Relaxed structures from a DFT study of these cases:
- an O vacancy with added N near the interface of amorphous SiO2 on amorphous InGaZnO4
- an O vacancy near the interface of amorphous SiO2 on amorphous InGaZnO4

They can include metastable forms and reference structures, such as a clean host or a free molecule. Learned potentials proposed many of the starting structures, and made any amorphous part.

A periodic cell (Ga20In20NO149Si35Zn20, charge +2, net moment 1 μB), relaxed in r2SCAN:
245
Lattice="11 0 0 0 11 0 0 0 26.3236" pbc="T T T"
O 6.893 4.534 0.024
Si 9.33 10.088 0.116
O 4.735 10.261 0.125
O 7.635 9.956 0.194
O 6.716 1.879 0.39
O 9.768 0.55 0.506
O 1.573 7.455 0.512
Zn 8.83 2.146 0.589
O 4.648 3.747 0.576
Zn 0.462 5.78 0.555
Ga 6.286 0.145 0.727
O 2.171 2.476 0.739
O 2.082 10.385 0.825
In 5.408 5.797 0.914
O 9.559 6.008 0.996
O 6.623 7.486 1.156
O 10.026 9.029 1.17
In 8.623 7.577 1.838
Ga 0.959 8.732 1.864
Zn 3.032 3.851 1.956
In 1.915 0.986 2.203
O 9.072 3.219 2.182
O 1.093 4.709 2.17
O 6.072 10.798 2.505
Zn 4.624 9.378 2.638
O 4.305 5.41 2.675
Ga 10.723 3.591 2.832
O 2.741 8.45 2.833
O 0.04 7.462 3.067
O 6.029 2.833 3.164
O 0.765 10.241 3.156
O 3.528 10.928 3.346
O 0.496 2.019 3.369
O 3.176 2.54 3.474
Zn 7.885 2.461 3.458
Zn 3.698 6.995 3.749
O 8.193 8.519 3.651
Ga 5.558 4.502 3.753
Zn 0.883 5.885 3.821
Zn 7.452 10.27 3.808
O 7.013 5.634 3.881
In 5.06 1.202 4.01
O 8.585 0.806 4.22
O 5.16 8.249 4.23
Ga 2.278 9.817 4.157
O 10.411 4.505 4.488
In 10.663 0.576 4.623
In 10.002 8.109 4.739
Zn 6.861 7.416 4.806
O 2.43 6.132 4.964
Ga 2.608 2.16 5.195
In 8.43 4.925 5.271
O 6.252 10.901 5.294
O 4.774 4.563 5.425
O 1.763 0.539 5.461
O 7.345 3.139 5.56
O 2.735 9.004 5.718
O 10.54 9.797 5.7
O 8.656 6.919 5.84
Zn 5.07 9.362 5.931
O 4.305 1.845 5.964
Zn 10.845 3.532 6.23
O 0.241 7.034 6.152
In 7.859 1.151 6.33
O 1.856 3.498 6.326
Ga 3.16 4.936 6.261
O 10.048 1.741 6.369
Ga 1.964 7.523 6.524
Ga 5.66 3.465 6.674
O 6.233 7.966 6.845
O 9.444 4.653 7.22
In 2.204 10.471 7.298
O 3.238 6.422 7.405
Ga 10.055 6.468 7.456
Zn 10.096 10.114 7.497
O 8.217 10.367 7.545
O 6.253 1.923 7.632
O 6.532 4.929 7.645
O 4.367 10.139 7.627
Ga 4.712 0.943 7.832
O 3.975 3.889 7.853
Zn 5.271 6.601 7.907
Ga 7.523 8.71 7.906
O 1.681 8.576 8.187
O 0.473 0.009 8.4
O 2.909 1.243 8.377
Zn 10.413 1.664 8.368
Ga 2.382 3.024 8.403
Ga 7.988 4.051 8.466
O 8.89 7.528 8.491
O 8.564 2.237 8.665
O 0.455 6.047 8.721
O 0.561 3.19 8.851
In 2.376 6.956 9.426
O 4.556 7.592 9.492
O 5.463 0.582 9.678
Ga 7.066 1.561 9.723
Zn 4.784 4.051 9.715
Ga 10.804 4.659 9.749
O 8.905 5.069 9.845
O 7.072 8.811 9.753
O 6.599 3.392 9.928
In 4.884 9.586 9.916
Zn 0.915 9.65 9.972
Ga 8.126 6.909 10.143
O 3.068 3.066 10.25
O 3.658 5.536 10.473
O 2.85 10.173 10.709
O 10.349 10.585 10.681
In 2.599 1.177 10.836
O 6.681 6.089 10.987
In 8.523 9.715 11.024
O 1.424 8.039 11.058
O 8.018 0.829 11.178
O 0.62 5.096 11.336
Ga 4.93 6.708 11.368
In 7.744 4.162 11.549
O 9.166 7.599 11.491
Ga 10.065 1.224 11.645
O 9.543 3.061 11.571
Zn 2.533 4.378 11.585
O 0.88 1.777 11.906
O 4.775 8.592 11.94
O 5.513 2.643 12.376
In 0.161 6.973 12.383
In 2.683 9.007 12.714
O 3.33 1.211 12.843
Zn 10.92 3.901 12.761
O 7.55 9.537 12.861
N 6.306 3.559 13.001
O 4.396 6.032 13.017
O 5.729 0.165 13.221
O 9.76 0.197 13.259
Zn 7.7 0.528 13.28
Si 4.806 1.466 13.429
Ga 5.756 9.209 13.449
O 2.273 4.429 13.455
O 2.033 7.105 13.533
Zn 8.471 7.928 13.506
O 10.033 5.555 13.601
O 10.342 8.526 13.626
O 1.238 10.373 13.688
Si 3.046 5.823 13.885
In 1.559 1.573 13.986
Si 10.664 10.055 14.032
O 10.716 2.66 14.229
O 6.606 7.693 14.281
O 4.075 9.314 14.437
O 7.997 2.024 14.526
O 4.796 2.087 14.871
Si 9.412 2.549 15.169
In 6.368 3.335 15.227
Si 9.691 5.503 15.196
O 8.61 6.704 15.435
O 6.356 5.287 15.544
O 3.411 5.797 15.473
O 8.974 4.081 15.576
Si 6.944 6.743 15.567
O 10.273 10.207 15.604
O 1.988 2.049 15.882
Si 4.052 9.76 16.023
O 0.011 5.642 16.095
O 5.427 10.602 16.217
O 2.746 10.615 16.395
O 9.764 1.643 16.451
Si 9.497 0.063 16.734
O 7.898 10.835 16.665
O 6.55 7.494 16.935
O 4.479 3.833 16.956
Si 3.581 5.207 16.958
O 4.131 8.526 17.044
Si 2.413 1.073 17.066
O 6.256 1.921 17.241
Si 6.464 0.258 17.253
O 2.104 4.911 17.572
Si 0.574 5.455 17.603
Si 5.197 7.59 17.822
O 3.736 1.511 17.925
Si 4.893 2.606 17.927
O 4.424 6.178 17.953
O 1.274 0.982 18.194
O 10.026 10.677 18.199
O 0.544 6.933 18.268
O 10.612 4.452 18.445
O 6.243 10.776 18.777
Si 10.967 0.68 19.068
O 5.713 8.213 19.231
O 10.066 2.003 19.336
O 5.329 3.124 19.382
O 2.559 8.054 19.614
Si 1.099 7.349 19.719
Si 10.361 3.526 19.757
Si 5.759 9.705 19.9
O 3.139 4.087 20.412
O 4.228 9.964 20.363
O 0.401 0.012 20.456
O 0.111 8.388 20.468
O 1.256 6.006 20.597
O 0.692 3.465 20.662
Si 4.708 3.874 20.67
O 9.146 4.106 20.686
O 5.336 5.353 20.87
Si 3.283 8.765 20.888
Si 1.765 4.566 21.093
O 6.647 9.824 21.237
Si 0.592 9.683 21.336
O 4.066 7.615 21.727
O 2.131 9.444 21.787
O 4.954 2.995 21.998
Si 5.039 6.382 22.085
Si 8.833 3.951 22.268
O 7.535 3.028 22.506
O 6.484 6.962 22.465
O 1.928 4.667 22.691
O 10.773 9.848 22.692
Si 6.699 10.37 22.783
O 6.039 0.842 22.904
O 8.902 8.03 22.871
Si 6.103 2.439 22.989
O 10.164 3.393 22.999
O 8.55 5.389 23.032
O 8.279 10.588 23.106
Si 7.869 6.864 23.243
O 4.382 5.522 23.323
Si 9.405 9.484 23.415
O 6.026 9.371 23.843
Si 2.931 5.018 23.89
O 5.781 2.925 24.508
Si 10.573 3.402 24.57
O 2.367 6.307 24.716
O 0.738 2.314 24.835
O 2.975 3.659 24.795
O 7.594 6.907 24.857
O 9.704 9.461 24.997
O 2.838 9.058 25.075
O 2.994 0.885 25.152
O 10.907 4.893 25.173
O 9.131 3.137 25.314
Si 2.249 2.335 25.436
In 8.717 5.234 25.629
In 6.184 8.439 25.622
Si 2.762 7.54 25.689
Si 3.145 10.435 25.91
Si 5.95 3.209 26.088
O 4.319 7.254 26.162

A periodic cell (Ga20In20NO149Si35Zn20, charge +3), relaxed in r2SCAN:
245
Lattice="11 0 0 0 11 0 0 0 26.3236" pbc="T T T"
O 6.898 4.531 0.028
Si 9.341 10.086 0.113
O 4.734 10.255 0.148
O 7.645 9.951 0.196
O 6.733 1.877 0.413
O 9.784 0.543 0.519
Zn 0.465 5.786 0.542
O 1.579 7.454 0.506
Zn 8.851 2.139 0.559
O 4.658 3.734 0.593
Ga 6.297 0.139 0.728
O 2.169 2.471 0.745
O 2.076 10.372 0.827
In 5.41 5.794 0.908
O 9.561 6.013 0.99
O 6.608 7.496 1.164
O 10.035 9.025 1.166
In 8.613 7.583 1.816
Ga 0.966 8.738 1.843
Zn 3.046 3.845 1.952
In 1.921 0.98 2.201
O 9.105 3.227 2.15
O 1.115 4.715 2.16
O 6.085 10.807 2.511
Zn 4.639 9.381 2.616
O 4.32 5.409 2.68
Ga 10.752 3.594 2.812
O 2.763 8.45 2.82
O 0.067 7.468 3.057
O 6.059 2.838 3.198
O 0.772 10.237 3.167
O 3.535 10.934 3.345
O 0.518 2.026 3.374
Zn 7.907 2.437 3.378
O 3.206 2.55 3.489
O 8.202 8.523 3.64
Zn 3.721 6.998 3.738
Ga 5.569 4.508 3.761
Zn 0.913 5.894 3.799
Zn 7.466 10.275 3.804
O 7.026 5.64 3.873
In 5.068 1.204 4.011
Ga 2.298 9.799 4.137
O 8.593 0.825 4.212
O 5.173 8.261 4.229
O 10.435 4.503 4.474
In 10.675 0.586 4.622
In 10.019 8.125 4.711
Zn 6.875 7.423 4.791
O 2.447 6.143 4.963
Ga 2.625 2.166 5.2
In 8.458 4.919 5.227
O 6.268 10.91 5.3
O 4.798 4.579 5.441
O 1.762 0.558 5.476
O 7.349 3.169 5.632
O 2.747 9.023 5.717
O 10.49 9.818 5.702
O 8.684 6.912 5.825
Zn 5.076 9.37 5.926
O 4.324 1.849 5.986
O 0.259 7.07 6.132
Zn 10.859 3.533 6.207
In 7.856 1.161 6.312
O 1.869 3.506 6.333
Ga 3.174 4.948 6.256
O 10.043 1.751 6.377
Ga 1.983 7.534 6.511
Ga 5.675 3.47 6.69
O 6.252 7.979 6.839
O 9.466 4.67 7.207
In 2.204 10.485 7.292
O 3.256 6.438 7.402
Ga 10.051 6.501 7.409
Zn 10.087 10.144 7.498
O 4.375 10.141 7.637
O 8.207 10.411 7.596
O 6.266 1.924 7.679
O 6.511 4.93 7.722
Ga 4.717 0.946 7.839
O 3.974 3.898 7.851
Zn 5.281 6.622 7.894
Ga 7.531 8.734 7.899
O 1.699 8.598 8.189
O 0.471 0.023 8.415
O 2.909 1.244 8.393
Zn 10.416 1.687 8.364
Ga 2.387 3.03 8.391
Ga 8.027 4.077 8.429
O 8.903 7.552 8.477
O 8.582 2.288 8.714
O 0.47 6.088 8.685
O 0.573 3.206 8.861
In 2.386 6.977 9.411
O 4.576 7.59 9.501
O 5.458 0.578 9.707
Ga 7.058 1.58 9.705
Zn 4.789 4.086 9.674
Ga 10.824 4.707 9.698
O 8.921 5.091 9.829
O 7.076 8.787 9.757
In 4.878 9.586 9.906
O 6.564 3.385 10.012
Zn 0.905 9.654 9.96
Ga 8.13 6.936 10.127
O 3.086 3.068 10.252
O 3.643 5.55 10.469
O 2.859 10.18 10.74
O 10.349 10.584 10.71
In 2.578 1.182 10.81
O 6.708 6.094 11.026
In 8.515 9.722 11.007
O 1.417 8.05 11.054
O 8.009 0.831 11.179
O 0.602 5.105 11.317
Ga 4.93 6.692 11.366
In 7.77 4.221 11.519
O 9.166 7.607 11.491
Ga 10.04 1.23 11.647
Zn 2.502 4.38 11.551
O 9.489 3.063 11.658
O 0.859 1.791 11.893
O 4.764 8.556 11.956
In 0.162 6.979 12.373
O 5.645 2.617 12.477
In 2.67 9.002 12.701
O 3.326 1.282 12.841
Zn 10.914 3.923 12.751
O 7.533 9.54 12.852
O 4.446 5.904 13.004
N 6.316 3.486 13.061
O 5.718 0.167 13.248
O 9.753 0.218 13.289
Zn 7.712 0.506 13.277
O 2.268 4.384 13.433
Si 4.749 1.394 13.539
O 2.09 7.059 13.487
Zn 8.476 7.935 13.495
Ga 5.747 9.179 13.451
O 10.026 5.571 13.6
O 10.351 8.533 13.623
O 1.236 10.388 13.683
Si 3.069 5.761 13.868
In 1.518 1.598 13.97
Si 10.666 10.061 14.038
O 10.698 2.693 14.23
O 6.608 7.704 14.289
O 7.937 2.105 14.448
O 4.061 9.334 14.43
O 4.776 2.108 14.92
Si 9.376 2.579 15.134
Si 9.688 5.514 15.198
In 6.343 3.314 15.421
O 6.356 5.282 15.423
O 8.608 6.714 15.441
O 3.424 5.735 15.458
O 8.949 4.098 15.579
Si 6.944 6.735 15.559
O 10.274 10.204 15.61
O 1.998 2.029 15.862
Si 4.025 9.743 16.029
O 0.01 5.631 16.091
O 5.387 10.61 16.225
O 9.675 1.641 16.401
O 2.718 10.588 16.414
O 7.862 10.817 16.613
Si 9.462 0.057 16.715
O 6.537 7.433 16.945
O 4.513 3.817 16.986
Si 3.57 5.179 16.961
O 4.131 8.494 17.021
Si 2.381 1.055 17.063
Si 6.448 0.228 17.258
O 6.237 1.903 17.269
O 2.095 4.863 17.554
Si 0.571 5.437 17.602
Si 5.183 7.564 17.827
O 3.698 1.499 17.938
Si 4.863 2.578 17.981
O 4.397 6.158 17.953
O 1.216 0.984 18.16
O 9.964 10.697 18.191
O 0.574 6.917 18.257
O 10.595 4.451 18.441
O 6.25 10.75 18.777
Si 10.924 0.684 19.061
O 5.704 8.197 19.226
O 10.034 2.011 19.329
O 5.317 3.09 19.423
O 2.57 8.042 19.614
Si 1.109 7.337 19.716
Si 10.342 3.531 19.761
Si 5.759 9.684 19.909
O 0.377 0.005 20.434
O 3.126 4.062 20.414
O 0.114 8.38 20.449
O 4.23 9.958 20.357
O 1.258 5.995 20.596
O 0.678 3.458 20.654
Si 4.691 3.866 20.701
O 9.131 4.115 20.689
O 5.312 5.351 20.871
Si 3.28 8.764 20.891
Si 1.754 4.551 21.098
O 6.649 9.804 21.24
Si 0.581 9.679 21.319
O 4.064 7.622 21.737
O 2.122 9.454 21.77
O 4.94 3.001 22.033
Si 5.031 6.382 22.091
Si 8.827 3.951 22.274
O 7.528 3.028 22.511
O 6.481 6.953 22.465
O 1.923 4.648 22.694
O 10.762 9.844 22.674
Si 6.696 10.364 22.785
O 6.035 0.836 22.887
O 8.896 8.027 22.876
Si 6.102 2.431 23.002
O 10.167 3.394 22.988
O 8.547 5.386 23.046
O 8.273 10.585 23.111
Si 7.863 6.861 23.249
O 4.375 5.519 23.327
Si 9.403 9.482 23.412
O 6.015 9.373 23.846
Si 2.925 5.012 23.893
O 5.787 2.899 24.527
Si 10.578 3.4 24.56
O 2.357 6.306 24.706
O 0.741 2.312 24.834
O 2.976 3.661 24.808
O 7.588 6.907 24.863
O 9.715 9.466 24.992
O 2.847 9.056 25.074
O 2.998 0.881 25.164
O 10.908 4.888 25.17
O 9.129 3.135 25.294
Si 2.25 2.332 25.44
In 8.72 5.23 25.624
In 6.177 8.435 25.619
Si 2.764 7.535 25.679
Si 3.147 10.429 25.915
Si 5.96 3.2 26.102
O 4.32 7.242 26.15

A periodic cell (Ga20In20NO149Si35Zn20, charge +3), relaxed in r2SCAN:
245
Lattice="11 0 0 0 11 0 0 0 26.3236" pbc="T T T"
O 6.915 4.532 0.04
Si 9.348 10.089 0.124
O 4.744 10.254 0.139
O 7.652 9.956 0.205
O 6.742 1.879 0.423
O 9.793 0.545 0.532
Zn 0.474 5.778 0.55
O 1.588 7.449 0.515
Zn 8.86 2.144 0.578
O 4.67 3.742 0.593
Ga 6.3 0.142 0.729
O 2.181 2.476 0.748
O 2.087 10.374 0.831
In 5.422 5.797 0.91
O 9.57 6.008 0.994
O 6.631 7.49 1.16
O 10.041 9.024 1.176
In 8.629 7.576 1.832
Ga 0.964 8.735 1.852
Zn 3.054 3.849 1.954
In 1.91 0.982 2.197
O 9.106 3.215 2.18
O 1.111 4.713 2.179
O 6.07 10.807 2.511
Zn 4.619 9.391 2.623
O 4.325 5.416 2.684
Ga 10.746 3.597 2.843
O 2.746 8.456 2.837
O 0.053 7.469 3.074
O 6.049 2.848 3.186
O 0.763 10.244 3.167
O 0.531 2.034 3.403
Zn 7.9 2.456 3.423
O 3.521 10.94 3.356
O 3.209 2.557 3.489
Zn 3.712 7.001 3.737
O 8.201 8.518 3.658
Ga 5.572 4.515 3.768
Zn 0.901 5.894 3.813
Zn 7.45 10.27 3.799
O 7.027 5.648 3.907
In 5.061 1.215 4.004
O 8.587 0.81 4.213
O 5.161 8.267 4.231
Ga 2.281 9.812 4.156
O 10.423 4.507 4.506
In 10.664 0.582 4.624
In 10.016 8.127 4.734
Zn 6.864 7.433 4.802
O 2.442 6.145 4.971
Ga 2.607 2.158 5.186
In 8.442 4.926 5.282
O 6.249 10.913 5.293
O 1.755 0.55 5.479
O 4.798 4.587 5.452
O 7.347 3.154 5.59
O 2.733 9.019 5.732
O 10.534 9.811 5.719
O 8.685 6.925 5.867
Zn 5.068 9.376 5.926
O 4.304 1.852 5.983
Zn 10.836 3.533 6.245
O 0.252 7.059 6.161
In 7.843 1.15 6.307
O 1.865 3.501 6.334
Ga 3.167 4.94 6.252
O 10.029 1.74 6.384
Ga 1.975 7.528 6.521
Ga 5.683 3.48 6.695
O 6.237 7.975 6.84
O 9.452 4.673 7.254
In 2.181 10.48 7.301
O 3.228 6.414 7.419
Ga 10.018 6.511 7.423
Zn 10.069 10.15 7.502
O 4.367 10.152 7.635
O 8.193 10.383 7.563
O 6.267 1.927 7.652
O 6.545 4.936 7.683
Ga 4.695 0.971 7.813
Zn 5.283 6.574 7.845
O 3.984 3.893 7.876
Ga 7.491 8.73 7.941
O 1.691 8.595 8.219
Ga 2.359 3.025 8.347
O 0.452 0.019 8.436
O 2.88 1.242 8.374
Zn 10.39 1.673 8.374
Ga 7.992 4.062 8.515
O 8.859 7.538 8.526
O 8.567 2.268 8.73
O 0.435 6.131 8.741
O 0.532 3.225 8.798
In 2.37 6.968 9.423
O 4.555 7.598 9.439
O 5.414 0.63 9.679
Ga 7.044 1.562 9.704
Ga 10.796 4.699 9.674
Zn 4.707 3.975 9.77
O 6.991 8.867 9.763
O 8.918 5.031 9.894
In 4.855 9.629 9.856
O 6.544 3.386 9.986
Zn 0.869 9.634 9.973
O 2.971 3.069 10.212
Ga 8.212 6.817 10.155
O 3.622 5.569 10.572
O 2.854 10.16 10.709
O 10.307 10.523 10.727
In 2.471 1.165 10.799
O 6.693 6.085 10.951
In 8.459 9.682 11.043
O 7.988 0.782 11.148
O 1.417 8.037 11.109
Ga 4.981 6.754 11.155
O 0.539 5.042 11.339
Zn 2.392 4.329 11.543
O 9.139 7.593 11.53
Ga 9.947 1.196 11.654
In 7.457 4.142 11.716
O 0.732 1.848 11.822
O 9.199 3.024 11.792
O 4.776 8.468 11.957
O 5.188 2.967 12.395
In 0.146 6.958 12.354
Zn 10.677 3.885 12.694
In 2.698 8.991 12.689
O 3.241 1.238 12.783
O 7.523 9.571 12.943
O 5.674 0.293 13.022
O 4.774 5.262 12.99
N 5.699 4.139 13.142
O 9.707 0.204 13.289
Zn 7.627 0.6 13.279
Si 4.73 1.58 13.319
O 2.519 6.786 13.253
Ga 5.749 9.208 13.437
O 2.382 4.117 13.452
O 10.114 5.603 13.63
Zn 8.494 7.97 13.569
O 10.402 8.53 13.622
O 1.25 10.405 13.614
Si 3.227 5.446 13.867
In 1.562 1.747 13.959
Si 10.693 10.086 14.009
O 10.671 2.693 14.211
O 6.563 7.624 14.248
O 7.892 2.213 14.439
O 4.081 9.34 14.39
O 4.751 2.046 14.828
Si 9.347 2.618 15.135
Si 9.739 5.559 15.221
In 6.221 3.352 15.304
O 3.571 5.586 15.428
O 8.643 6.771 15.405
O 9.022 4.152 15.599
Si 6.972 6.762 15.58
O 10.334 10.228 15.591
O 6.456 5.282 15.662
O 1.979 2.06 15.896
Si 4.048 9.761 15.995
O 0.059 5.71 16.112
O 5.434 10.58 16.177
O 9.658 1.657 16.382
O 2.744 10.61 16.365
O 7.897 10.788 16.571
Si 9.49 0.068 16.685
O 6.572 7.559 16.917
O 4.543 3.773 17.015
Si 3.643 5.147 16.986
O 4.126 8.501 16.987
Si 2.403 1.057 17.058
Si 6.486 0.209 17.218
O 6.26 1.869 17.242
O 2.145 4.912 17.542
Si 0.617 5.475 17.617
Si 5.209 7.605 17.8
O 3.729 1.468 17.936
O 4.471 6.171 17.917
Si 4.916 2.525 17.992
O 1.259 0.944 18.175
O 9.979 10.71 18.168
O 0.613 6.947 18.282
O 10.652 4.472 18.447
O 6.285 10.732 18.742
Si 10.944 0.678 19.052
O 5.703 8.207 19.22
O 10.076 2.024 19.306
O 5.357 3.051 19.437
O 2.609 8.07 19.625
Si 1.158 7.349 19.741
Si 10.375 3.538 19.754
Si 5.793 9.695 19.897
O 3.149 4.018 20.399
O 4.272 9.985 20.368
O 0.357 10.998 20.44
O 0.156 8.369 20.492
O 1.331 5.993 20.592
O 0.697 3.464 20.667
Si 4.716 3.845 20.698
O 9.159 4.113 20.684
O 5.306 5.345 20.864
Si 3.319 8.793 20.9
Si 1.794 4.54 21.095
O 6.69 9.816 21.225
Si 0.609 9.689 21.338
O 4.094 7.639 21.745
O 2.16 9.494 21.772
O 4.962 3.002 22.045
Si 5.051 6.385 22.084
Si 8.852 3.953 22.269
O 6.512 6.944 22.436
O 7.55 3.034 22.509
O 1.967 4.643 22.689
O 10.804 9.84 22.703
Si 6.732 10.366 22.775
O 6.067 0.836 22.892
O 8.92 8.031 22.88
Si 6.128 2.432 23.007
O 10.184 3.392 22.995
O 8.576 5.39 23.04
O 8.309 10.591 23.102
Si 7.884 6.863 23.239
O 4.405 5.533 23.335
Si 9.431 9.484 23.419
O 6.057 9.365 23.833
Si 2.956 5.014 23.896
O 5.813 2.901 24.532
Si 10.591 3.401 24.567
O 2.378 6.303 24.714
O 0.757 2.316 24.838
O 2.999 3.662 24.812
O 7.594 6.901 24.851
O 9.721 9.468 25.004
O 2.85 9.055 25.078
O 3.009 0.883 25.168
O 10.921 4.891 25.173
O 9.146 3.135 25.308
Si 2.266 2.337 25.442
In 8.731 5.234 25.62
In 6.197 8.437 25.616
Si 2.774 7.535 25.687
Si 3.155 10.43 25.915
Si 5.976 3.203 26.108
O 4.331 7.252 26.163

A periodic cell (Ga20In20NO149Si35Zn20, charge +4, net moment 1 μB), relaxed in r2SCAN:
245
Lattice="11 0 0 0 11 0 0 0 26.3236" pbc="T T T"
Si 9.372 10.043 0.106
O 7.676 9.911 0.213
O 4.742 10.228 0.193
Zn 8.933 2.069 0.413
O 6.79 1.855 0.457
Zn 0.481 5.788 0.513
O 1.598 7.439 0.49
O 9.836 0.482 0.562
O 4.707 3.655 0.626
Ga 6.329 0.104 0.728
O 2.167 2.44 0.733
O 2.076 10.336 0.806
In 5.416 5.745 0.898
O 9.574 5.987 0.992
O 10.064 8.965 1.135
O 6.571 7.474 1.176
In 8.589 7.567 1.759
Ga 0.985 8.718 1.81
Zn 3.067 3.806 1.934
O 9.188 3.227 1.976
O 1.172 4.706 2.114
In 1.935 0.94 2.176
O 6.116 10.819 2.521
Zn 4.673 9.364 2.583
Ga 10.806 3.575 2.719
O 4.34 5.371 2.688
O 2.805 8.428 2.788
O 0.123 7.447 3.031
Zn 7.971 2.36 3.079
O 0.781 10.208 3.155
O 0.543 2.011 3.328
O 3.551 10.915 3.324
O 3.273 2.534 3.482
O 6.196 2.831 3.463
O 8.208 8.524 3.581
Zn 0.966 5.876 3.749
Zn 3.748 6.986 3.726
Ga 5.563 4.509 3.811
O 7.036 5.622 3.831
Zn 7.511 10.283 3.807
In 5.083 1.17 4.022
Ga 2.319 9.764 4.095
O 8.574 0.902 4.178
O 5.199 8.252 4.223
O 10.467 4.469 4.381
In 10.67 0.606 4.592
In 10.036 8.129 4.635
Zn 6.907 7.421 4.761
O 2.464 6.139 4.957
In 8.529 4.915 5.088
Ga 2.643 2.153 5.182
O 6.304 10.896 5.312
O 1.746 0.561 5.45
O 4.832 4.601 5.508
O 10.297 9.86 5.627
O 8.696 6.898 5.746
O 2.747 9.027 5.692
Zn 5.095 9.339 5.921
O 4.337 1.838 5.996
O 7.459 3.369 6.125
Zn 10.897 3.512 6.147
O 0.272 7.154 6.099
In 7.833 1.175 6.305
O 1.865 3.499 6.258
Ga 3.154 4.932 6.259
O 10.011 1.761 6.356
Ga 2.011 7.534 6.489
Ga 5.579 3.45 6.805
O 6.257 7.939 6.847
O 9.577 4.719 7.101
In 2.182 10.485 7.258
O 3.265 6.434 7.396
Ga 10.078 6.544 7.356
Zn 10.03 10.139 7.447
O 4.366 10.09 7.614
O 6.224 1.871 7.744
O 8.155 10.431 7.655
Ga 4.691 0.886 7.862
O 3.891 3.868 7.857
Zn 5.279 6.599 7.908
Ga 7.519 8.725 7.905
O 6.348 4.849 8.047
Ga 8.079 4.017 8.056
O 1.729 8.597 8.179
Zn 10.374 1.672 8.348
O 0.419 0.001 8.351
O 2.894 1.196 8.388
O 8.908 7.541 8.436
Ga 2.362 2.968 8.45
O 0.478 6.088 8.633
O 8.545 2.317 8.742
O 0.546 3.187 8.81
In 2.369 6.927 9.383
O 4.572 7.554 9.537
Ga 10.791 4.702 9.613
O 5.402 0.5 9.732
Ga 7.024 1.509 9.705
Zn 4.834 4.089 9.65
O 8.88 5.014 9.681
O 7.082 8.703 9.767
In 4.851 9.542 9.87
Zn 0.943 9.635 9.876
Ga 8.114 6.841 10.074
O 3.072 3.032 10.268
O 6.327 3.102 10.355
O 3.629 5.507 10.444
O 2.829 10.152 10.707
O 10.442 10.526 10.735
In 2.736 1.16 10.925
In 8.618 9.628 10.921
O 6.697 6.012 11.038
O 1.419 7.997 11.011
O 8.051 0.722 11.117
O 0.56 5.063 11.244
In 7.815 4.094 11.332
Ga 4.901 6.662 11.328
O 9.198 7.482 11.421
Zn 2.458 4.369 11.52
Ga 10.111 1.169 11.646
O 9.5 2.984 11.701
O 0.923 1.758 11.915
O 4.699 8.578 11.994
In 0.166 6.923 12.325
O 4.98 3.751 12.649
In 2.575 9.023 12.606
Zn 10.96 3.878 12.737
O 7.721 9.411 12.779
O 3.382 1.072 12.956
N 6.059 3.638 12.996
O 4.346 6.076 13
Zn 7.737 0.522 13.179
Ga 5.973 9.088 13.225
O 9.771 0.203 13.293
O 5.823 10.965 13.251
O 2.18 4.515 13.392
Zn 8.54 7.771 13.464
O 10.072 5.518 13.576
O 2.027 7.185 13.558
O 10.359 8.482 13.573
O 1.205 10.32 13.719
Si 2.994 5.862 13.867
Si 4.534 0.605 14.002
In 1.511 1.488 13.989
Si 10.624 9.998 14.038
O 10.77 2.675 14.251
O 6.484 7.671 14.265
O 7.996 2.048 14.45
O 3.902 10.162 14.658
O 4.938 1.81 14.924
O 6.383 5.074 15.002
Si 9.427 2.535 15.126
Si 9.684 5.469 15.158
O 8.519 6.629 15.269
In 6.395 3.111 15.426
O 3.402 5.742 15.441
Si 6.846 6.553 15.388
O 8.992 4.05 15.587
O 10.189 10.116 15.602
O 2.176 1.806 15.848
O 10.951 5.704 16.101
Si 3.98 9.888 16.306
O 9.766 1.603 16.387
Si 9.498 0.039 16.735
O 4.189 8.356 16.684
O 5.364 10.623 16.654
O 7.883 10.871 16.74
O 4.552 3.864 16.943
Si 3.507 5.167 16.939
O 6.448 7.021 16.866
O 2.7 10.512 17.03
Si 2.391 1.109 17.263
O 6.284 1.976 17.372
Si 6.534 0.309 17.486
O 2.031 4.77 17.477
Si 0.539 5.431 17.591
Si 5.139 7.497 17.703
Si 4.897 2.693 18.033
O 4.224 6.188 17.98
O 3.705 1.654 18.079
O 10.085 10.717 18.188
O 1.167 1.31 18.267
O 0.642 6.892 18.27
O 10.533 4.469 18.421
O 5.714 8.316 18.982
O 6.439 10.892 19.027
Si 10.905 0.782 19.109
O 9.921 2.042 19.394
O 5.384 3.254 19.438
O 2.617 8.05 19.625
Si 1.153 7.349 19.726
Si 10.293 3.572 19.759
Si 5.805 9.676 19.912
O 4.271 9.966 20.323
O 3.139 4.095 20.433
O 0.155 8.425 20.41
O 0.392 0.068 20.451
O 0.666 3.501 20.599
Si 4.708 3.947 20.734
O 9.111 4.194 20.7
O 1.282 6.035 20.653
O 5.311 5.435 20.908
Si 3.305 8.803 20.894
Si 1.749 4.563 21.1
O 6.629 9.607 21.291
Si 0.601 9.719 21.298
O 4.094 7.691 21.779
O 2.145 9.514 21.75
O 4.968 3.05 22.044
Si 5.025 6.431 22.15
Si 8.83 3.961 22.279
O 7.555 3.009 22.519
O 6.469 6.966 22.589
O 10.769 9.844 22.649
O 6.046 0.81 22.741
O 1.908 4.593 22.704
Si 6.688 10.322 22.773
O 10.205 3.413 22.936
O 8.92 8.005 22.877
Si 6.122 2.395 22.968
O 8.537 5.368 23.102
O 8.266 10.555 23.091
O 4.348 5.531 23.342
Si 7.888 6.859 23.299
Si 9.417 9.473 23.39
Si 2.907 4.993 23.894
O 5.989 9.439 23.915
O 5.811 2.766 24.53
Si 10.613 3.39 24.505
O 2.324 6.29 24.693
O 0.766 2.293 24.796
O 2.998 3.652 24.828
O 7.657 6.931 24.92
O 9.739 9.476 24.969
O 2.886 9.031 25.063
O 3.023 0.858 25.166
O 9.144 3.105 25.198
O 10.923 4.859 25.165
Si 2.267 2.308 25.427
In 8.747 5.189 25.621
In 6.171 8.399 25.618
Si 2.776 7.508 25.658
Si 3.167 10.402 25.91
Si 5.99 3.144 26.087
O 4.328 7.18 26.118
O 6.895 4.505 26.286
